Relaxed structures from a DFT study of bis(hexafluoroacetylacetonato)copper adsorbed on α-cristobalite SiO2(101) with 4.9 single silanols per nm²

They can include metastable forms and reference structures, such as a clean host or a free molecule. Learned potentials proposed many of the starting structures, and made any amorphous part.

A slab (C10CuF12H18O68Si32, net moment 1 μB), relaxed in r2SCAN+rVV10 with the first 40 atoms held:
141
Lattice="12.8567 0 0 -2.0524 12.6918 0 0 0 32" pbc="T T F"
H 7.08 2.814 5
H 3.353 5.987 5
H -0.375 9.16 5
H 8.755 12.333 5
H 1.73 0.184 5.474
H 10.859 3.357 5.474
H 7.132 6.53 5.474
H 3.405 9.703 5.474
O 5.86 1.102 6.332
O 2.133 4.275 6.332
O 11.262 7.448 6.332
O 7.535 10.621 6.332
Si 6.589 2.542 6.355
Si 2.862 5.715 6.355
Si -0.866 8.888 6.355
Si 8.264 12.061 6.355
Si 2.254 0.294 6.843
O 9.267 0.518 6.773
Si 11.383 3.467 6.843
O 5.539 3.691 6.773
Si 7.656 6.64 6.843
O 1.812 6.864 6.773
Si 3.929 9.813 6.843
O 10.941 10.037 6.773
O 0 2.816 6.898
O 9.129 5.989 6.898
O 5.402 9.162 6.898
O 1.675 12.335 6.898
Si 5.232 0.017 7.345
O 2.383 1.84 7.29
Si 1.505 3.19 7.345
O 11.512 5.013 7.29
Si 10.634 6.363 7.345
O 7.785 8.186 7.29
Si 6.907 9.536 7.345
O 4.058 11.358 7.29
O 7.806 2.577 7.414
O 4.078 5.75 7.414
O 0.351 8.923 7.414
O 9.48 12.096 7.414
Si 9.102 1.717 7.85
O 10.409 2.668 7.866
Si 5.381 4.895 7.853
O 6.683 5.848 7.863
Si 1.649 8.067 7.857
O 2.955 9.018 7.864
Si 10.773 11.238 7.851
O -0.774 12.187 7.866
O 5.275 0.64 8.832
O 10.662 7.004 8.824
O 6.968 10.187 8.813
O 1.531 3.768 8.856
O 8.863 1.143 9.34
O 10.516 10.677 9.342
O 5.204 4.355 9.366
O 1.447 7.524 9.366
O 9.306 5.246 10.215
O 5.521 8.467 10.161
Si 6.293 9.89 10.237
O 1.739 11.673 10.227
Si 4.611 0.378 10.273
O 0.093 2.108 10.326
Si 0.904 3.511 10.322
Si 10.022 6.7 10.27
O 3.615 1.6 10.614
O 8.952 7.85 10.642
O 5.245 11.076 10.559
O -0.094 4.735 10.662
Si 9.381 1.288 10.865
Si 5.703 4.553 10.896
Si 1.935 7.717 10.901
Si 11.035 10.803 10.868
O 10.846 0.632 11.004
O -0.339 10.181 10.963
O 7.179 3.944 11.11
O 3.422 7.119 11.084
O 9.515 2.837 11.306
O 5.791 6.109 11.327
Si 4.963 7.493 11.337
O 2.029 9.271 11.34
Si 1.163 10.635 11.339
O 5.765 0.347 11.41
Si 12.363 1.036 11.391
Si 8.737 4.251 11.369
O 11.193 6.737 11.384
O 7.441 9.897 11.372
O -1.706 12.347 11.351
O 2.062 3.499 11.453
Si 5.038 12.173 11.729
O 8.347 0.496 11.829
Si 3.434 2.707 11.786
O 4.666 3.748 11.836
Si -0.344 5.887 11.772
Si 8.736 9.006 11.762
O 10.033 9.968 11.823
O 0.921 6.89 11.852
O 5.141 8.302 12.749
O 12.484 1.76 12.843
O 8.968 4.962 12.818
O 1.285 11.306 12.807
H 1.114 12.247 12.941
H 4.912 10.4 13.066
O 4.838 11.367 13.133
O 3.297 1.918 13.2
H 9.873 4.938 13.159
O -0.705 5.204 13.207
H 5.984 8.204 13.213
O 8.363 8.33 13.192
H -0.249 4.386 13.429
H 8.708 7.449 13.374
H 12.431 1.212 13.631
F 8.679 11.755 13.849
H 3.979 2.034 13.867
F 6.453 3.232 14.087
F 3.076 6.74 14.304
F -0.564 10.052 14.802
F -0.091 12.143 15.123
C 8.508 12.099 15.14
H 9.464 1.865 15.158
H 1.292 8.489 15.162
C 8.709 1.107 15.286
C 7.012 2.973 15.287
F 4.956 7.049 15.344
C 2.058 9.242 15.278
F 11.386 0.455 15.375
C 7.372 1.481 15.364
F 8.073 3.77 15.432
C 3.657 7.334 15.36
C 3.39 8.853 15.358
C 1.693 10.58 15.41
Cu 4.362 11.508 15.449
C 7.029 12.457 15.374
O 6.358 0.74 15.46
O 4.409 9.585 15.477
C 0.188 10.897 15.517
O 2.446 11.576 15.547
O 6.297 11.46 15.576
F 8.904 11.09 15.899
F 6.118 3.293 16.226
F 3.127 6.783 16.468
F -0.187 10.786 16.805

A slab (C10CuF12H18O68Si32, net moment 1 μB), relaxed in r2SCAN+rVV10 with the first 40 atoms held:
141
Lattice="12.8567 0 0 -2.0524 12.6918 0 0 0 32" pbc="T T F"
H 7.08 2.814 5
H 3.353 5.987 5
H -0.375 9.16 5
H 8.755 12.333 5
H 1.73 0.184 5.474
H 10.859 3.357 5.474
H 7.132 6.53 5.474
H 3.405 9.703 5.474
O 5.86 1.102 6.332
O 2.133 4.275 6.332
O 11.262 7.448 6.332
O 7.535 10.621 6.332
Si 6.589 2.542 6.355
Si 2.862 5.715 6.355
Si -0.866 8.888 6.355
Si 8.264 12.061 6.355
Si 2.254 0.294 6.843
O 9.267 0.518 6.773
Si 11.383 3.467 6.843
O 5.539 3.691 6.773
Si 7.656 6.64 6.843
O 1.812 6.864 6.773
Si 3.929 9.813 6.843
O 10.941 10.037 6.773
O 0 2.816 6.898
O 9.129 5.989 6.898
O 5.402 9.162 6.898
O 1.675 12.335 6.898
Si 5.232 0.017 7.345
O 2.383 1.84 7.29
Si 1.505 3.19 7.345
O 11.512 5.013 7.29
Si 10.634 6.363 7.345
O 7.785 8.186 7.29
Si 6.907 9.536 7.345
O 4.058 11.358 7.29
O 7.806 2.577 7.414
O 4.078 5.75 7.414
O 0.351 8.923 7.414
O 9.48 12.096 7.414
Si 1.648 8.061 7.848
Si 9.108 1.72 7.852
O 10.408 2.677 7.864
Si 5.379 4.892 7.853
O 6.678 5.851 7.862
O 2.95 9.018 7.864
Si 10.78 11.237 7.854
O -0.775 12.193 7.863
O 5.23 0.675 8.819
O 1.525 3.838 8.819
O 10.661 7.028 8.812
O 6.909 10.17 8.832
O 1.437 7.443 9.324
O 8.936 1.154 9.358
O 5.22 4.306 9.352
O 10.589 10.662 9.351
O 9.189 5.381 10.211
Si 9.982 6.795 10.25
O 1.73 11.719 10.241
Si 4.551 0.453 10.264
O 0.078 2.182 10.25
Si 0.861 3.6 10.265
O 5.43 8.571 10.299
Si 6.253 9.962 10.289
O 3.548 1.663 10.621
O -0.164 4.807 10.592
O 8.969 8.003 10.586
O 5.272 11.205 10.627
Si 1.927 7.674 10.849
Si 9.423 1.399 10.885
Si 5.689 4.552 10.884
Si 11.068 10.873 10.887
O 3.392 7.05 11.087
O 2.065 9.252 11.147
O -0.32 10.25 11.125
O 10.88 0.777 11.164
O 9.543 2.968 11.236
O 7.161 3.956 11.181
O 5.796 6.126 11.213
O -1.661 12.44 11.248
Si 1.232 10.62 11.331
O 5.732 0.482 11.374
Si 12.439 1.134 11.392
O 2.024 3.64 11.385
Si 8.712 4.345 11.366
O 11.141 6.801 11.378
Si 4.919 7.472 11.383
O 7.421 9.976 11.409
Si -0.398 5.932 11.734
Si 5.021 12.356 11.731
O 8.341 0.658 11.845
Si 3.348 2.794 11.775
O 4.645 3.764 11.839
O 0.874 6.926 11.828
Si 8.742 9.107 11.756
O 10.013 10.104 11.841
O -0.156 1.807 12.85
O 9 5.041 12.816
O 1.498 11.213 12.819
O 5.052 8.081 12.881
H 2.431 11.329 13.044
H 9.929 5.018 13.097
O -0.777 5.214 13.149
H 0.725 1.684 13.229
O 3.003 2.124 13.204
O 8.411 8.371 13.166
O 4.632 11.711 13.186
H -0.375 4.361 13.348
H 8.79 7.499 13.318
H 5.918 8.046 13.302
H 5.271 11.16 13.651
H 3.673 1.969 13.883
F 6.155 5.21 14.049
F 10.244 0.693 14.291
F 10.299 2.853 14.489
H 8.147 3.829 14.667
F 4.267 4.361 14.701
F -0.516 12.334 14.687
C 7.591 2.925 14.861
C 6.205 2.986 14.916
C 5.573 4.393 14.939
F -0.48 10.178 14.89
C 9.808 1.721 15.018
O 5.391 2.024 15.025
C 8.27 1.727 15.069
Cu 5.918 0.198 15.386
O 7.785 0.602 15.354
C -0.041 11.327 15.413
O 1.997 12.514 15.406
C 1.496 11.364 15.515
F 5.42 8.714 15.756
H 1.602 9.245 15.808
C 2.163 10.166 15.771
F 3.485 7.75 15.922
O 4.346 11.111 15.926
C 3.538 10.141 15.964
F 5.759 4.928 16.16
F 10.302 1.6 16.258
C 4.209 8.802 16.317
F -0.554 11.434 16.655
F 4.366 8.72 17.648

A slab (C10CuF12H18O68Si32, net moment 1 μB), relaxed in r2SCAN+rVV10 with the first 40 atoms held:
141
Lattice="12.8567 0 0 -2.0524 12.6918 0 0 0 32" pbc="T T F"
H 7.08 2.814 5
H 3.353 5.987 5
H -0.375 9.16 5
H 8.755 12.333 5
H 1.73 0.184 5.474
H 10.859 3.357 5.474
H 7.132 6.53 5.474
H 3.405 9.703 5.474
O 5.86 1.102 6.332
O 2.133 4.275 6.332
O 11.262 7.448 6.332
O 7.535 10.621 6.332
Si 6.589 2.542 6.355
Si 2.862 5.715 6.355
Si -0.866 8.888 6.355
Si 8.264 12.061 6.355
Si 2.254 0.294 6.843
O 9.267 0.518 6.773
Si 11.383 3.467 6.843
O 5.539 3.691 6.773
Si 7.656 6.64 6.843
O 1.812 6.864 6.773
Si 3.929 9.813 6.843
O 10.941 10.037 6.773
O 0 2.816 6.898
O 9.129 5.989 6.898
O 5.402 9.162 6.898
O 1.675 12.335 6.898
Si 5.232 0.017 7.345
O 2.383 1.84 7.29
Si 1.505 3.19 7.345
O 11.512 5.013 7.29
Si 10.634 6.363 7.345
O 7.785 8.186 7.29
Si 6.907 9.536 7.345
O 4.058 11.358 7.29
O 7.806 2.577 7.414
O 4.078 5.75 7.414
O 0.351 8.923 7.414
O 9.48 12.096 7.414
Si 9.106 1.724 7.856
O 10.412 2.672 7.863
Si 5.372 4.892 7.852
O 6.681 5.842 7.866
Si 1.646 8.064 7.851
O 2.954 9.014 7.866
Si 10.777 11.239 7.85
O -0.771 12.187 7.865
O 5.276 0.621 8.841
O 1.575 3.837 8.815
O 10.697 6.978 8.831
O 6.945 10.127 8.85
O 1.402 7.504 9.345
O 10.543 10.688 9.35
O 8.905 1.207 9.373
O 5.127 4.338 9.35
O 0.188 2.079 10.171
Si 0.916 3.524 10.245
O 9.21 5.294 10.2
Si 4.66 0.343 10.304
Si 10.033 6.688 10.266
O 5.495 8.467 10.29
Si 6.318 9.864 10.312
O 1.827 11.614 10.281
O 3.622 1.532 10.649
O -0.15 4.689 10.574
O 9.018 7.9 10.589
O 5.322 11.082 10.666
Si 9.412 1.389 10.903
Si 5.639 4.488 10.877
Si 1.907 7.639 10.875
Si 11.075 10.848 10.869
O 10.905 0.802 11.049
O 7.119 3.864 10.994
O 3.383 6.998 10.999
O -0.312 10.199 10.988
Si 12.454 1.113 11.338
Si 8.63 4.301 11.343
O 5.746 6.037 11.341
O 2.026 9.183 11.347
O -1.665 12.396 11.32
O 5.825 0.352 11.423
O 9.494 2.938 11.382
O 2.066 3.547 11.379
O 11.175 6.653 11.408
Si 4.899 7.414 11.362
O 7.481 9.823 11.439
Si 1.212 10.58 11.361
Si -0.355 5.788 11.748
O 8.401 0.568 11.85
Si 3.37 2.672 11.769
O 0.893 6.817 11.829
Si 8.837 9.002 11.756
O 10.066 10.041 11.84
Si 5.115 12.217 11.807
O 4.64 3.671 11.852
O 8.701 5.149 12.735
O -0.205 1.889 12.764
O 5.014 8.168 12.804
O 1.345 11.343 12.795
H -0.502 4.046 13.121
H 8.575 7.252 13.106
H 0.672 1.816 13.167
O 3.006 1.972 13.193
O -0.553 5.012 13.159
O 8.753 8.205 13.184
H 3.372 1.093 13.346
H 4.834 10.57 13.269
O 4.984 11.523 13.265
H 9.095 4.768 13.526
H 4.889 7.643 13.6
H 1.226 10.813 13.588
F 8.661 12.454 13.622
F 1.387 8.84 14.347
F 10.162 3.829 14.931
C 8.414 12.338 14.936
F 9.337 0.308 15.206
Cu 9.68 8.373 15.341
O -1.275 8.714 15.26
O 9.45 10.271 15.255
C 8.33 10.843 15.279
O 9.949 6.461 15.415
F 5.317 7.236 15.527
C 7.079 10.283 15.526
H 6.206 10.914 15.481
F 11.464 0.236 15.601
C -0.396 7.863 15.56
C 1.024 8.448 15.593
C 11.051 5.91 15.672
C -0.559 6.509 15.819
C 6.953 8.933 15.833
F 4.575 9.249 15.832
F 12.114 3.766 15.867
C 10.936 4.391 15.885
O 7.853 8.057 15.906
H 0.302 5.897 16.028
F 1.943 7.577 16.018
C 5.553 8.398 16.177
F 1.076 9.529 16.377
F 10.352 4.147 17.065
F 5.449 8.153 17.485

A slab (C10CuF12H18O68Si32, net moment 1 μB), relaxed in r2SCAN+rVV10 with the first 40 atoms held:
141
Lattice="12.8567 0 0 -2.0524 12.6918 0 0 0 32" pbc="T T F"
H 7.08 2.814 5
H 3.353 5.987 5
H -0.375 9.16 5
H 8.755 12.333 5
H 1.73 0.184 5.474
H 10.859 3.357 5.474
H 7.132 6.53 5.474
H 3.405 9.703 5.474
O 5.86 1.102 6.332
O 2.133 4.275 6.332
O 11.262 7.448 6.332
O 7.535 10.621 6.332
Si 6.589 2.542 6.355
Si 2.862 5.715 6.355
Si -0.866 8.888 6.355
Si 8.264 12.061 6.355
Si 2.254 0.294 6.843
O 9.267 0.518 6.773
Si 11.383 3.467 6.843
O 5.539 3.691 6.773
Si 7.656 6.64 6.843
O 1.812 6.864 6.773
Si 3.929 9.813 6.843
O 10.941 10.037 6.773
O 0 2.816 6.898
O 9.129 5.989 6.898
O 5.402 9.162 6.898
O 1.675 12.335 6.898
Si 5.232 0.017 7.345
O 2.383 1.84 7.29
Si 1.505 3.19 7.345
O 11.512 5.013 7.29
Si 10.634 6.363 7.345
O 7.785 8.186 7.29
Si 6.907 9.536 7.345
O 4.058 11.358 7.29
O 7.806 2.577 7.414
O 4.078 5.75 7.414
O 0.351 8.923 7.414
O 9.48 12.096 7.414
Si 9.101 1.716 7.849
Si 1.645 8.066 7.849
O 10.407 2.668 7.867
Si 5.381 4.896 7.861
O 6.683 5.85 7.861
O 2.954 9.013 7.866
Si 10.78 11.241 7.85
O -0.774 12.194 7.864
O 5.257 0.647 8.83
O 1.538 3.796 8.84
O 10.649 6.989 8.832
O 6.975 10.164 8.823
O 8.861 1.12 9.329
O 1.389 7.507 9.342
O 5.222 4.379 9.386
O 10.588 10.684 9.354
O 5.484 8.484 10.185
Si 6.273 9.897 10.242
O 1.758 11.665 10.246
Si 4.602 0.389 10.278
O 0.059 2.171 10.293
Si 0.892 3.562 10.297
O 9.248 5.309 10.292
Si 10.005 6.739 10.287
O 5.248 11.108 10.526
O 3.594 1.599 10.626
O -0.109 4.792 10.611
O 8.978 7.939 10.627
Si 9.368 1.295 10.854
Si 5.671 4.573 10.935
Si 1.917 7.689 10.86
Si 11.068 10.877 10.887
O 10.841 0.655 11.014
O 3.385 7.039 10.975
O -0.32 10.256 11.112
O 9.489 2.854 11.246
O 7.147 3.976 11.201
Si 4.889 7.499 11.329
O 2.059 9.246 11.272
O -1.687 12.433 11.319
O 5.769 0.37 11.4
Si 12.353 1.102 11.367
O 2.046 3.549 11.426
Si 8.716 4.262 11.418
O 5.744 6.129 11.392
O 11.178 6.775 11.402
O 7.402 9.901 11.402
Si 1.225 10.627 11.376
Si 8.748 9.082 11.749
Si 5.036 12.184 11.719
O 8.351 0.499 11.831
Si 3.39 2.713 11.792
O 4.624 3.756 11.847
Si -0.359 5.907 11.757
O 10.014 10.082 11.82
O 0.906 6.91 11.852
O 4.973 8.395 12.688
O 12.478 1.843 12.812
O 1.391 11.315 12.844
O 9.003 4.865 12.902
H 4.887 10.392 13.032
O 4.787 11.358 13.097
O 3.255 2.002 13.237
H 9.937 4.913 13.159
O -0.712 5.18 13.168
O 8.473 8.413 13.211
H 2.27 11.296 13.243
H 3.081 1.055 13.25
H -0.285 4.336 13.355
H 12.356 1.323 13.611
H 9.203 7.94 13.626
H 4.985 7.966 13.559
F 3.78 5.856 13.945
F 10.57 11.364 14.498
F 4.457 4.07 14.973
C 4.388 5.394 15.052
O 5.734 7.313 15.078
C 5.766 6.052 15.215
F 6.94 0.483 15.32
F 11.725 0.416 15.41
Cu 7.203 8.523 15.382
H 9.402 0.143 15.518
C 6.86 5.266 15.525
F 10.401 5.257 15.482
O 5.851 9.882 15.524
C 7.313 11.757 15.526
C 9.832 11.768 15.539
H 6.746 4.196 15.589
C 8.489 11.022 15.565
C 6.075 11.116 15.597
C 8.116 5.84 15.729
O 8.432 7.056 15.688
O 8.632 9.771 15.652
F 3.699 11.389 15.659
F 9.028 3.627 15.868
C 4.85 11.989 15.937
C 9.282 4.916 16.125
F 3.619 5.717 16.102
F 10.522 11.549 16.656
F 4.875 12.226 17.266
F 9.505 5.037 17.442

The free adsorbate (C10CuF12H2O4, net moment 1 μB), relaxed in r2SCAN+rVV10:
29
C10CuF12H2O4
Cu 0 0 0.011
F 4.405 -0.146 -1.212
C 4.155 0.557 -0.102
F 4.957 1.63 -0.102
F 4.474 -0.198 0.954
C 2.667 0.94 -0.047
O 1.905 -0.063 -0.042
C 2.311 2.284 -0.01
C 0.971 2.656 0.038
C 0.607 4.149 0.078
F -0.154 4.463 -0.976
F -0.085 4.42 1.19
F 1.688 4.938 0.06
O -0.04 1.905 0.053
H 3.077 3.041 -0.019
F 0.186 -4.419 -1.084
C -0.606 -4.15 -0.043
F 0.052 -4.469 1.078
F -1.687 -4.936 -0.127
C -0.97 -2.656 -0.025
O 0.041 -1.906 -0.019
C -2.311 -2.284 -0.005
C -2.667 -0.939 0.031
C -4.156 -0.556 0.063
F -4.958 -1.628 0.026
F -4.452 0.22 -0.983
F -4.427 0.125 1.182
O -1.904 0.063 0.045
H -3.077 -3.04 -0.015
